Relaxed structures: Fm-3m Al(111) on R-3m Bi2Se3(0001)

9 cells of Al(111) on 4 of Bi2Se3(0001), with [01-1] along [1-210]; the film is strained by −1.7% and −1.7% in the plane and +1.5% along its normal. The learned potential PET-MAD placed the film on the substrate, for up to three pairs of terminations. DFT then relaxed up to 6 Å on each side of the interface, with the rest of the substrate held and the rest of the film rigid, and the same atoms of each slab alone.

The strained slab of Fm-3m Al(111) alone (Al54), relaxed in r2SCAN+rVV10:
54
Lattice="8.2951 0 0 -4.1476 7.1838 0 0 0 25.6" pbc="T T F"
Al 0.556 2.095 6.94
Al 3.321 2.095 6.94
Al 6.086 2.095 6.94
Al -0.827 4.49 6.94
Al 1.938 4.49 6.94
Al 4.703 4.49 6.94
Al -2.209 6.884 6.94
Al 0.556 6.884 6.94
Al 3.321 6.884 6.94
Al 0.587 0.483 9.311
Al 3.352 0.483 9.311
Al 6.117 0.483 9.311
Al -0.796 2.878 9.311
Al 1.969 2.878 9.311
Al 4.734 2.878 9.311
Al -2.179 5.273 9.311
Al 0.587 5.273 9.311
Al 3.352 5.273 9.311
Al 1.996 1.269 11.634
Al 4.761 1.269 11.634
Al 7.526 1.269 11.634
Al 0.614 3.663 11.634
Al 3.379 3.663 11.634
Al 6.144 3.663 11.634
Al -0.769 6.058 11.634
Al 1.996 6.058 11.634
Al 4.761 6.058 11.634
Al 0.614 2.067 13.966
Al 3.379 2.067 13.966
Al 6.144 2.067 13.966
Al -0.769 4.462 13.966
Al 1.996 4.462 13.966
Al 4.761 4.462 13.966
Al -2.151 6.856 13.966
Al 0.614 6.856 13.966
Al 3.379 6.856 13.966
Al 0.619 0.47 16.291
Al 3.384 0.47 16.291
Al 6.149 0.47 16.291
Al -0.764 2.865 16.291
Al 2.001 2.865 16.291
Al 4.766 2.865 16.291
Al -2.147 5.259 16.291
Al 0.618 5.259 16.291
Al 3.384 5.259 16.291
Al 2.005 1.262 18.634
Al 4.77 1.262 18.634
Al 7.535 1.262 18.634
Al 0.622 3.656 18.634
Al 3.387 3.656 18.634
Al 6.152 3.656 18.634
Al -0.761 6.051 18.634
Al 2.005 6.051 18.634
Al 4.77 6.051 18.634
